Relaxed structures: Fm-3m BaF2(110) on P42/mnm MgF2(110)

3 cells of BaF2(110) on 4 of MgF2(110), with [001] along [001]; the film is strained by −0.7% and −1.7% in the plane and +1.2% along its normal. The learned potential PET-MAD placed the film on the substrate, for up to three pairs of terminations. DFT then relaxed up to 6 Å on each side of the interface, with the rest of the substrate held and the rest of the film rigid, and the same atoms of each slab alone.

The interface (27 Ba, 150 F and 48 Mg atoms), relaxed in r2SCAN+rVV10:
225
Lattice="6.0533 0 0 0 12.9721 0 0 0 51.84" pbc="T T F"
F 3.024 0.006 6.63
F 6.051 0.006 6.63
F 3.024 6.492 6.63
F 6.051 6.492 6.63
Mg 1.512 0.001 7.781
Mg 4.538 0.001 7.781
F 1.515 2.018 7.829
F 4.542 2.018 7.829
F 1.515 4.469 7.817
F 4.542 4.469 7.817
Mg 1.512 6.487 7.781
Mg 4.538 6.487 7.781
F 1.515 8.504 7.829
F 4.542 8.504 7.829
F 1.515 10.955 7.817
F 4.542 10.955 7.817
Mg 0.002 3.244 8.036
Mg 3.028 3.244 8.036
Mg 0.002 9.73 8.036
Mg 3.028 9.73 8.036
F 3.025 6.482 9.187
F 6.051 6.482 9.187
F 3.025 12.968 9.187
F 6.051 12.968 9.187
F 0 3.248 9.943
F 3.027 3.248 9.943
F 0 9.734 9.943
F 3.027 9.734 9.943
Mg 0 0 11.16
Mg 3.027 0 11.16
F 1.514 1.288 11.193
F 4.54 1.288 11.193
Mg 1.513 3.245 11.24
Mg 4.54 3.245 11.24
F 1.514 5.201 11.198
F 4.541 5.201 11.198
Mg 0 6.486 11.16
Mg 3.027 6.486 11.16
F 1.514 7.774 11.193
F 4.54 7.774 11.193
Mg 1.513 9.731 11.24
Mg 4.54 9.731 11.24
F 1.514 11.687 11.198
F 4.541 11.687 11.198
F 0 3.243 12.491
F 3.027 3.243 12.491
F 0 9.729 12.491
F 3.027 9.729 12.491
F 0 0 13.174
F 3.027 0 13.174
F 0 6.486 13.174
F 3.027 6.486 13.174
Mg 1.513 0 14.454
Mg 4.54 0 14.454
F 1.513 1.963 14.454
F 4.54 1.963 14.454
Mg 0 3.243 14.454
Mg 3.027 3.243 14.454
F 1.513 4.523 14.454
F 4.54 4.523 14.454
Mg 1.513 6.486 14.454
Mg 4.54 6.486 14.454
F 1.513 8.45 14.454
F 4.54 8.45 14.454
Mg 0 9.729 14.454
Mg 3.027 9.729 14.454
F 1.513 11.009 14.454
F 4.54 11.009 14.454
F 0 0 15.734
F 3.027 0 15.734
F 0 6.486 15.734
F 3.027 6.486 15.734
F 0 3.243 16.417
F 3.027 3.243 16.417
F 0 9.729 16.417
F 3.027 9.729 16.417
Mg 0 0 17.697
Mg 3.027 0 17.697
F 1.513 1.28 17.697
F 4.54 1.28 17.697
Mg 1.513 3.243 17.697
Mg 4.54 3.243 17.697
F 1.513 5.206 17.697
F 4.54 5.206 17.697
Mg 0 6.486 17.697
Mg 3.027 6.486 17.697
F 1.513 7.766 17.697
F 4.54 7.766 17.697
Mg 1.513 9.729 17.697
Mg 4.54 9.729 17.697
F 1.513 11.693 17.697
F 4.54 11.693 17.697
F 0 3.243 18.977
F 3.027 3.243 18.977
F 0 9.729 18.977
F 3.027 9.729 18.977
F 0 0 19.66
F 3.027 0 19.66
F 0 6.486 19.66
F 3.027 6.486 19.66
Mg 0.006 3.239 20.946
Mg 3.02 3.239 20.946
F 1.513 4.541 20.904
F 4.54 4.537 20.931
Mg 1.513 6.486 20.89
Mg 4.54 6.486 20.891
F 1.513 8.43 20.904
F 4.54 8.435 20.932
Mg 0.006 9.733 20.945
Mg 3.019 9.733 20.945
Mg 1.513 0 21.017
Mg 4.54 0 21.021
F 1.513 1.97 20.96
F 4.54 1.977 20.988
F 1.513 11.002 20.958
F 4.539 10.995 20.986
F 0 6.484 22.204
F 3.026 6.484 22.204
F 0.002 0 22.3
F 3.023 0 22.3
F 0.03 3.37 22.902
F 2.995 3.369 22.902
F 0.03 9.601 22.899
F 2.994 9.602 22.899
Mg 4.539 3.233 24.133
Mg 0.012 6.485 24.093
Mg 3.013 6.485 24.093
Mg 4.539 9.735 24.128
F 4.539 1.276 24.239
F 4.539 11.69 24.232
F 1.512 1.27 24.268
Mg 1.511 3.215 24.317
Mg 1.511 9.753 24.313
F 1.512 11.696 24.264
F 1.512 5.256 24.375
F 4.539 5.274 24.388
F 1.512 7.714 24.369
F 4.539 7.697 24.377
Mg 0.002 12.968 24.443
Mg 3.022 12.968 24.439
F 3.092 3.194 25.419
F 5.984 3.192 25.42
F 3.092 9.771 25.415
F 5.984 9.773 25.416
F 3.139 12.961 26.405
F 5.934 12.96 26.409
Ba 4.532 2.237 27.449
Ba 4.532 10.693 27.451
F 3.115 4.357 27.893
F 5.945 4.359 27.892
Ba 4.529 6.46 27.9
F 3.115 8.567 27.88
F 5.946 8.565 27.879
F 3.065 1.998 29.704
F 5.995 2 29.706
F 3.065 10.925 29.702
F 5.995 10.924 29.703
Ba 1.503 4.257 29.824
Ba 1.503 8.667 29.817
Ba 1.502 12.949 29.803
F 0.009 6.464 29.964
F 2.996 6.464 29.964
Ba 4.528 2.13 31.987
F 3.018 4.253 32.047
F 6.039 4.253 32.047
F 3.016 8.674 32.044
F 6.041 8.674 32.044
Ba 4.528 10.795 31.987
F 0.037 12.948 31.974
F 2.966 12.949 31.974
Ba 4.528 6.464 32.071
F 3.027 2.14 34.226
F 6.028 2.138 34.226
Ba 1.501 4.301 34.226
F 3.027 6.464 34.226
F 6.028 6.462 34.226
Ba 1.501 8.625 34.226
F 3.027 10.788 34.226
F 6.028 10.786 34.226
Ba 1.501 12.949 34.226
Ba 4.528 2.139 36.428
F 0 4.302 36.428
F 3.002 4.3 36.427
Ba 4.528 6.463 36.428
F 0 8.626 36.428
F 3.002 8.624 36.427
Ba 4.528 10.787 36.428
F 3.002 12.948 36.427
F 0 12.95 36.428
F 3.027 2.14 38.63
F 6.028 2.138 38.629
Ba 1.501 4.301 38.629
F 3.027 6.464 38.63
F 6.028 6.462 38.629
Ba 1.501 8.625 38.629
F 3.027 10.788 38.63
F 6.028 10.786 38.629
Ba 1.501 12.949 38.629
Ba 4.528 2.138 40.82
F 2.998 4.299 40.85
Ba 4.528 6.462 40.82
F 2.998 8.623 40.85
Ba 4.528 10.786 40.82
F 2.998 12.947 40.85
F 0.008 4.3 40.851
F 0.008 8.624 40.851
F 0.008 12.948 40.851
F 3.04 2.136 43.038
F 6.018 2.136 43.036
F 3.04 6.46 43.038
F 6.018 6.46 43.036
F 3.04 10.784 43.038
F 6.018 10.784 43.036
Ba 1.502 4.298 43.107
Ba 1.502 8.621 43.107
Ba 1.502 12.946 43.107
Ba 4.529 2.132 45.12
Ba 4.529 6.456 45.12
Ba 4.529 10.78 45.12
F 3.107 4.293 45.201
F 5.952 4.295 45.2
F 3.107 8.617 45.201
F 5.952 8.619 45.2
F 3.107 12.941 45.201
F 5.952 12.943 45.2

The strained slab of Fm-3m BaF2(110) alone (27 Ba and 54 F atoms), relaxed in r2SCAN+rVV10:
81
Lattice="6.0533 0 0 0 12.9721 0 0 0 30.72" pbc="T T F"
F 3.089 4.298 6.598
F 5.96 4.299 6.598
F 3.09 8.623 6.598
F 5.96 8.623 6.597
F 3.09 12.947 6.598
F 5.961 12.947 6.597
Ba 4.525 2.137 6.661
Ba 4.525 6.461 6.661
Ba 4.525 10.785 6.66
Ba 1.498 4.3 8.69
Ba 1.498 8.624 8.689
Ba 1.498 12.948 8.688
F 3.038 2.138 8.752
F 6.012 2.137 8.753
F 3.038 6.462 8.753
F 6.012 6.462 8.753
F 3.038 10.786 8.752
F 6.012 10.786 8.752
F 0.003 4.302 10.944
F 2.995 4.301 10.945
F 0.002 8.626 10.944
F 2.994 8.626 10.945
F 0.003 12.95 10.945
F 2.995 12.949 10.944
Ba 4.525 2.139 10.97
Ba 4.525 6.463 10.971
Ba 4.524 10.788 10.97
F 3.024 2.142 13.16
F 6.025 2.14 13.16
Ba 1.498 4.303 13.16
F 3.024 6.466 13.16
F 6.025 6.464 13.16
Ba 1.498 8.627 13.16
F 3.024 10.79 13.16
F 6.025 10.788 13.16
Ba 1.498 12.951 13.16
Ba 4.525 2.141 15.362
F 2.998 4.302 15.361
F 6.05 4.304 15.362
Ba 4.525 6.465 15.362
F 2.998 8.626 15.361
F 6.05 8.628 15.362
Ba 4.525 10.789 15.362
F 2.998 12.95 15.361
F 6.05 12.952 15.362
F 3.024 2.142 17.564
F 6.025 2.14 17.563
Ba 1.498 4.303 17.563
F 3.024 6.466 17.564
F 6.025 6.464 17.563
Ba 1.498 8.627 17.563
F 3.024 10.79 17.564
F 6.025 10.788 17.563
Ba 1.498 12.951 17.563
Ba 4.525 2.14 19.754
F 0.005 4.301 19.785
F 2.995 4.301 19.784
Ba 4.525 6.464 19.754
F 0.005 8.626 19.785
F 2.995 8.625 19.784
Ba 4.525 10.788 19.754
F 0.005 12.95 19.785
F 2.995 12.949 19.784
F 3.036 2.138 21.972
F 6.015 2.138 21.97
Ba 1.499 4.299 22.041
F 3.036 6.462 21.972
F 6.015 6.462 21.97
Ba 1.499 8.623 22.041
F 3.036 10.786 21.972
F 6.015 10.786 21.97
Ba 1.499 12.947 22.041
Ba 4.526 2.134 24.054
F 3.103 4.295 24.135
F 5.948 4.297 24.134
Ba 4.526 6.458 24.054
F 3.103 8.619 24.135
F 5.948 8.621 24.134
Ba 4.526 10.782 24.054
F 3.103 12.943 24.135
F 5.948 12.945 24.134
